Relaxed surfaces of NbSe4 (P4/mcc)

Miller indices refer to the conventional cell with roughly a = 6.0 Å, c = 6.5 Å. A slab's termination, or an adsorbate's site, needn't be the most stable one. Unless it was free, the lattice is the bulk crystal's, which may come from another functional.

A (100) slab with Se12 beyond the crystal's formula (8 Nb and 44 Se atoms), relaxed in r2SCAN+rVV10:
52
Lattice="8.7128 0 0 0.683 8.6859 0 0 0 34.1419" pbc="T T F"
Se 2.652 4.364 7.663
Se 1.622 2.423 8.586
Se 2.561 5.979 9.285
Se 8.938 6.6 9.302
Se 8.326 0.092 10.026
Se 3.009 1.689 10.28
Se 1.805 2.734 12.142
Se 5.018 3.954 12.129
Se 6.707 6.931 12.149
Se 1.284 8.072 12.219
Se 8.235 5.258 13.055
Se 3.513 5.597 13.055
Se 3.735 0.61 13.328
Se 7.316 1.548 13.301
Nb 1.161 1.089 14.182
Nb 3.482 3.125 14.157
Nb 5.878 5.438 14.17
Nb 8.241 7.731 14.176
Se 1.029 3.657 14.814
Se 1.986 7.22 14.823
Se 6.122 2.86 14.989
Se 5.621 7.998 15.013
Se 4.106 4.911 16.147
Se 8.134 0.695 16.245
Se 2.914 1.476 16.208
Se 7.642 5.949 16.17
Se 6.482 7.21 17.934
Se 1.262 7.991 17.897
Se 1.754 2.737 17.972
Se 5.29 3.775 17.995
Se 3.775 0.688 19.129
Se 3.274 5.826 19.152
Se 7.41 1.466 19.319
Se 8.367 5.029 19.328
Nb 1.154 0.955 19.966
Nb 3.517 3.248 19.972
Nb 5.914 5.561 19.985
Nb 8.235 7.597 19.96
Se 2.08 7.138 20.841
Se 5.661 8.076 20.814
Se 5.883 3.089 21.087
Se 1.161 3.428 21.087
Se 8.112 0.614 21.923
Se 2.688 1.755 21.993
Se 4.378 4.732 22.012
Se 7.591 5.952 22
Se 6.387 6.997 23.862
Se 1.069 8.594 24.116
Se 0.458 2.086 24.84
Se 6.835 2.706 24.857
Se 7.774 6.263 25.556
Se 6.744 4.322 26.479

A (100) slab with Se4 beyond the crystal's formula (8 Nb and 36 Se atoms), relaxed in r2SCAN+rVV10:
44
Lattice="8.7128 0 0 0.683 8.6859 0 0 0 28.5204" pbc="T T F"
Se 0.09 0.655 7.381
Se 2.222 1.523 7.369
Se 5.027 3.94 9.328
Se 6.756 6.924 9.263
Se 1.693 2.78 9.437
Se 1.338 8.057 9.422
Se 8.271 5.26 10.223
Se 3.535 5.592 10.252
Se 3.725 0.623 10.486
Se 7.317 1.562 10.51
Nb 5.938 5.493 11.334
Nb 8.238 7.723 11.345
Nb 1.132 1.052 11.395
Nb 3.496 3.116 11.36
Se 1.05 3.661 12.04
Se 1.982 7.187 12.038
Se 6.128 2.878 12.196
Se 5.627 8.015 12.165
Se 4.131 4.907 13.312
Se 8.12 0.686 13.429
Se 2.927 1.452 13.402
Se 7.639 5.967 13.357
Se 6.469 7.234 15.118
Se 1.276 7.999 15.092
Se 1.757 2.719 15.163
Se 5.265 3.779 15.208
Se 3.268 5.808 16.324
Se 3.769 0.671 16.355
Se 7.414 1.499 16.482
Se 8.346 5.025 16.48
Nb 8.264 7.634 17.126
Nb 1.158 0.963 17.176
Nb 3.457 3.193 17.187
Nb 5.899 5.57 17.16
Se 2.079 7.124 18.01
Se 5.67 8.063 18.035
Se 5.861 3.094 18.268
Se 1.125 3.426 18.297
Se 8.058 0.629 19.098
Se 7.703 5.906 19.083
Se 4.369 4.746 19.193
Se 2.64 1.762 19.257
Se 9.306 8.031 21.139
Se 7.174 7.163 21.152

A (100) slab with Se6 beyond the crystal's formula (8 Nb and 38 Se atoms), relaxed in r2SCAN+rVV10:
46
Lattice="8.7128 0 0 0.683 8.6859 0 0 0 30.9047" pbc="T T F"
Se 1.463 0.726 7.393
Se 8.293 0.662 8.693
Se 3.062 1.902 8.735
Se 5.028 3.962 10.524
Se 6.721 6.951 10.464
Se 1.733 2.785 10.584
Se 1.256 8.099 10.562
Se 8.244 5.283 11.377
Se 3.525 5.613 11.455
Se 3.734 0.611 11.693
Se 7.3 1.567 11.726
Nb 3.483 3.126 12.538
Nb 5.938 5.515 12.536
Nb 8.221 7.718 12.543
Nb 1.122 1.044 12.579
Se 1.025 3.643 13.177
Se 1.977 7.194 13.209
Se 6.108 2.893 13.398
Se 5.621 8.017 13.396
Se 4.125 4.909 14.504
Se 8.125 0.682 14.621
Se 2.916 1.469 14.578
Se 7.645 5.952 14.558
Se 1.751 2.734 16.347
Se 6.48 7.217 16.326
Se 1.271 8.004 16.284
Se 5.27 3.777 16.401
Se 3.775 0.669 17.508
Se 3.287 5.793 17.507
Se 7.419 1.492 17.696
Se 8.371 5.043 17.728
Nb 8.274 7.642 18.325
Nb 1.175 0.968 18.362
Nb 3.458 3.171 18.368
Nb 5.912 5.56 18.366
Se 2.096 7.119 19.179
Se 5.662 8.075 19.212
Se 5.87 3.073 19.449
Se 1.152 3.403 19.527
Se 8.139 0.587 20.342
Se 7.663 5.901 20.321
Se 2.675 1.735 20.44
Se 4.367 4.724 20.381
Se 6.333 6.784 22.17
Se 1.103 8.024 22.212
Se 7.933 7.96 23.512

A (100) slab (4 Nb and 16 Se atoms), relaxed in r2SCAN+rVV10:
20
Lattice="5.9144 0 0 0 6.3978 0 0 0 24.6973" pbc="T T F"
Se 0.468 0 7.464
Se 5.447 3.199 7.464
Se 4.039 0 8.45
Se 1.875 3.199 8.45
Nb 0 1.599 9.492
Nb 0 4.798 9.492
Se 2.013 0 10.238
Se 3.902 3.199 10.238
Se 5.023 0 11.501
Se 0.892 3.199 11.501
Se 0.892 0 13.196
Se 5.023 3.199 13.196
Se 3.902 0 14.46
Se 2.013 3.199 14.46
Nb 0 1.599 15.205
Nb 0 4.798 15.205
Se 1.875 0 16.247
Se 4.039 3.199 16.247
Se 5.447 0 17.233
Se 0.468 3.199 17.233
